Relaxed structures from a DFT study of Al(CH3)F adsorbed on Al-terminated Al3Ta(110)

They can include metastable forms and reference structures, such as a clean host or a free molecule. Learned potentials proposed many of the starting structures, and made any amorphous part.

A slab (Al67CFH3Ta18), relaxed in rev-vdW-DF2 with the first 48 atoms held:
90
Lattice="10.8783 0 0 -2.7196 12.8247 0 0 0 25" pbc="T T F"
Al 1.36 2.138 6
Al 4.079 2.138 6
Al 6.799 2.138 6
Al 9.518 2.138 6
Al -1.36 6.412 6
Al 1.36 6.412 6
Al 4.079 6.412 6
Al 6.799 6.412 6
Al -1.36 10.687 6
Al 1.36 10.687 6
Al 4.079 10.687 6
Al 6.799 10.687 6
Al 0 0 7.36
Ta 2.72 0 7.36
Al 5.439 0 7.36
Ta 8.159 0 7.36
Ta 0 4.275 7.36
Al 2.72 4.275 7.36
Ta 5.439 4.275 7.36
Al 8.159 4.275 7.36
Al 0 8.55 7.36
Ta 2.72 8.55 7.36
Al 5.439 8.55 7.36
Ta 8.159 8.55 7.36
Al 1.36 2.138 8.72
Al 4.079 2.138 8.72
Al 6.799 2.138 8.72
Al 9.518 2.138 8.72
Al -1.36 6.412 8.72
Al 1.36 6.412 8.72
Al 4.079 6.412 8.72
Al 6.799 6.412 8.72
Al -1.36 10.687 8.72
Al 1.36 10.687 8.72
Al 4.079 10.687 8.72
Al 6.799 10.687 8.72
Ta 0 0 10.079
Al 2.72 0 10.079
Ta 5.439 0 10.079
Al 8.159 0 10.079
Al 0 4.275 10.079
Ta 2.72 4.275 10.079
Al 5.439 4.275 10.079
Ta 8.159 4.275 10.079
Ta 0 8.55 10.079
Al 2.72 8.55 10.079
Ta 5.439 8.55 10.079
Al 8.159 8.55 10.079
Al 1.359 2.135 11.412
Al 4.078 2.141 11.416
Al 6.802 2.138 11.413
Al 9.519 2.133 11.411
Al 1.363 6.416 11.393
Al 4.078 6.41 11.428
Al 6.796 6.409 11.4
Al 9.515 6.411 11.409
Al -1.363 10.691 11.414
Al 1.358 10.691 11.396
Al 4.078 10.684 11.417
Al 6.798 10.688 11.415
Ta 2.715 0.005 12.784
Ta 8.159 0.003 12.787
Ta 0.001 4.266 12.783
Ta 5.449 4.284 12.791
Ta 2.709 8.541 12.822
Ta 8.154 8.55 12.782
Al 5.438 0.017 13.017
Al 10.876 0 13.01
Al 2.729 4.284 13.026
Al 8.168 4.264 12.997
Al 5.443 8.523 12.977
Al -0.024 8.562 12.973
Al 1.306 6.377 13.995
Al 6.844 6.394 14.021
Al 1.331 10.727 14.016
Al 1.363 2.139 14.052
Al 4.082 2.146 14.058
Al 6.797 2.145 14.054
Al 9.517 2.134 14.051
Al 4.152 6.357 14.144
Al 9.514 6.412 14.05
Al -1.375 10.692 14.055
Al 4.098 10.722 14.051
Al 6.798 10.682 14.059
Al 2.787 8.392 15.502
F 3.965 7.009 15.915
H 1.191 9.567 17.163
C 2.107 8.962 17.251
H 2.855 9.573 17.783
H 1.882 8.09 17.885

A slab (Al67CFH3Ta18), relaxed in rev-vdW-DF2 with the first 48 atoms held:
90
Lattice="10.8783 0 0 -2.7196 12.8247 0 0 0 25" pbc="T T F"
Al 1.36 2.138 6
Al 4.079 2.138 6
Al 6.799 2.138 6
Al 9.518 2.138 6
Al -1.36 6.412 6
Al 1.36 6.412 6
Al 4.079 6.412 6
Al 6.799 6.412 6
Al -1.36 10.687 6
Al 1.36 10.687 6
Al 4.079 10.687 6
Al 6.799 10.687 6
Al 0 0 7.36
Ta 2.72 0 7.36
Al 5.439 0 7.36
Ta 8.159 0 7.36
Ta 0 4.275 7.36
Al 2.72 4.275 7.36
Ta 5.439 4.275 7.36
Al 8.159 4.275 7.36
Al 0 8.55 7.36
Ta 2.72 8.55 7.36
Al 5.439 8.55 7.36
Ta 8.159 8.55 7.36
Al 1.36 2.138 8.72
Al 4.079 2.138 8.72
Al 6.799 2.138 8.72
Al 9.518 2.138 8.72
Al -1.36 6.412 8.72
Al 1.36 6.412 8.72
Al 4.079 6.412 8.72
Al 6.799 6.412 8.72
Al -1.36 10.687 8.72
Al 1.36 10.687 8.72
Al 4.079 10.687 8.72
Al 6.799 10.687 8.72
Ta 0 0 10.079
Al 2.72 0 10.079
Ta 5.439 0 10.079
Al 8.159 0 10.079
Al 0 4.275 10.079
Ta 2.72 4.275 10.079
Al 5.439 4.275 10.079
Ta 8.159 4.275 10.079
Ta 0 8.55 10.079
Al 2.72 8.55 10.079
Ta 5.439 8.55 10.079
Al 8.159 8.55 10.079
Al 1.36 2.138 11.415
Al 4.077 2.136 11.416
Al 6.8 2.136 11.41
Al 9.518 2.136 11.412
Al -1.358 6.409 11.399
Al 1.363 6.41 11.429
Al 4.078 6.417 11.393
Al 6.801 6.412 11.41
Al -1.358 10.689 11.416
Al 1.36 10.683 11.417
Al 4.079 10.691 11.396
Al 6.803 10.691 11.413
Ta 2.719 0.001 12.787
Ta 8.164 0.008 12.785
Ta -0.01 4.28 12.793
Ta 5.438 4.271 12.78
Ta 2.73 8.54 12.821
Ta 8.164 8.552 12.782
Al 0.004 0.003 13.013
Al 5.439 0.015 13.015
Al 2.712 4.283 13.025
Al 8.148 4.264 12.997
Al -0.004 8.522 12.975
Al 5.464 8.563 12.973
Al 9.522 2.145 14.05
Al 4.134 6.38 13.996
Al 9.474 6.393 14.021
Al 4.11 10.728 14.016
Al 1.359 2.144 14.057
Al 4.076 2.14 14.056
Al 6.798 2.137 14.053
Al 1.286 6.355 14.143
Al 6.805 6.413 14.052
Al -1.361 10.681 14.058
Al 1.343 10.72 14.053
Al 6.813 10.693 14.054
Al 2.65 8.393 15.502
F 1.472 7.008 15.914
H 4.213 9.606 17.169
C 3.323 8.965 17.253
H 2.555 9.536 17.8
H 3.587 8.093 17.873

A slab (Al67CFH3Ta18), relaxed in rev-vdW-DF2 with the first 48 atoms held:
90
Lattice="10.8783 0 0 -2.7196 12.8247 0 0 0 25" pbc="T T F"
Al 1.36 2.138 6
Al 4.079 2.138 6
Al 6.799 2.138 6
Al 9.518 2.138 6
Al -1.36 6.412 6
Al 1.36 6.412 6
Al 4.079 6.412 6
Al 6.799 6.412 6
Al -1.36 10.687 6
Al 1.36 10.687 6
Al 4.079 10.687 6
Al 6.799 10.687 6
Al 0 0 7.36
Ta 2.72 0 7.36
Al 5.439 0 7.36
Ta 8.159 0 7.36
Ta 0 4.275 7.36
Al 2.72 4.275 7.36
Ta 5.439 4.275 7.36
Al 8.159 4.275 7.36
Al 0 8.55 7.36
Ta 2.72 8.55 7.36
Al 5.439 8.55 7.36
Ta 8.159 8.55 7.36
Al 1.36 2.138 8.72
Al 4.079 2.138 8.72
Al 6.799 2.138 8.72
Al 9.518 2.138 8.72
Al -1.36 6.412 8.72
Al 1.36 6.412 8.72
Al 4.079 6.412 8.72
Al 6.799 6.412 8.72
Al -1.36 10.687 8.72
Al 1.36 10.687 8.72
Al 4.079 10.687 8.72
Al 6.799 10.687 8.72
Ta 0 0 10.079
Al 2.72 0 10.079
Ta 5.439 0 10.079
Al 8.159 0 10.079
Al 0 4.275 10.079
Ta 2.72 4.275 10.079
Al 5.439 4.275 10.079
Ta 8.159 4.275 10.079
Ta 0 8.55 10.079
Al 2.72 8.55 10.079
Ta 5.439 8.55 10.079
Al 8.159 8.55 10.079
Al 1.363 2.138 11.413
Al 4.08 2.133 11.411
Al 6.799 2.135 11.412
Al 9.517 2.141 11.416
Al 1.357 6.409 11.4
Al 4.076 6.411 11.409
Al 6.802 6.416 11.393
Al 9.517 6.41 11.428
Al -1.361 10.684 11.417
Al 1.359 10.688 11.415
Al 4.076 10.691 11.414
Al 6.798 10.691 11.396
Ta 2.72 0.004 12.787
Ta 8.154 0.005 12.784
Ta 0.01 4.285 12.791
Ta 5.441 4.266 12.783
Ta 8.148 8.542 12.822
Ta 2.715 8.551 12.782
Al -0.001 0.017 13.017
Al 5.436 0.001 13.01
Al 2.729 4.264 12.997
Al 8.168 4.284 13.026
Al 0.005 8.523 12.977
Al 5.415 8.563 12.973
Al 1.405 6.394 14.021
Al 6.745 6.378 13.995
Al 6.77 10.727 14.016
Al 1.357 2.145 14.054
Al 4.078 2.135 14.051
Al 6.802 2.14 14.052
Al 9.521 2.146 14.058
Al -1.287 6.358 14.144
Al 4.074 6.412 14.05
Al -1.341 10.722 14.051
Al 1.359 10.682 14.059
Al 4.064 10.692 14.055
Al 8.225 8.393 15.502
F -1.473 7.011 15.915
H 6.611 9.543 17.162
C 7.545 8.967 17.25
H 8.279 9.607 17.767
H 7.352 8.098 17.898
